Relaxed surfaces of LiBSi2O6 (C2)

Miller indices refer to the conventional cell with roughly a = 8.2 Å, b = 4.8 Å, c = 5.2 Å, beta = 90.5°. A slab's termination, or an adsorbate's site, needn't be the most stable one. Unless it was free, the lattice is the bulk crystal's, which may come from another functional.

A (20-1) slab (4 B, 4 Li, 24 O and 8 Si atoms), relaxed in r2SCAN:
40
Lattice="4.9322 0 0 -2.4661 6.6975 0 0 0 27.8174" pbc="T T F"
O 1.63 4.839 7.328
Li 1.862 6.577 7.463
O 0.014 2.979 8.585
Si 1.214 4.121 8.648
O 3.487 0.847 8.981
O 2.421 3.311 9.416
Si 3.759 2.426 9.52
O 0.604 5.275 9.692
B 0.279 6.582 9.69
O 1.654 0.325 10.398
O 4.079 2.304 11.098
Si 1.246 0.003 11.953
Li 2.44 2.584 12.123
O 0.865 3.683 12.149
O 2.584 5.567 12.082
B -0.035 2.546 12.307
O 0.842 1.413 12.603
O 0.123 6.215 12.685
Si 1.246 5.079 12.853
O -1.018 2.768 13.375
O 1.448 4.859 14.443
Si 3.712 2.549 14.964
O 2.589 1.412 15.132
O -1.624 6.214 15.215
B 2.431 5.081 15.511
O 0.118 2.06 15.735
O 3.331 3.944 15.669
Li -0.027 5.043 15.695
Si 1.246 0.927 15.865
O 1.613 5.323 16.72
O 1.654 0.605 17.42
B 2.745 1.045 18.127
O 3.07 2.352 18.125
Si 1.293 5.201 18.298
O -0.045 4.316 18.402
O 3.487 0.083 18.836
Si -1.252 3.506 19.17
O 2.48 4.648 19.232
Li 4.328 1.05 20.354
O -0.836 2.788 20.49
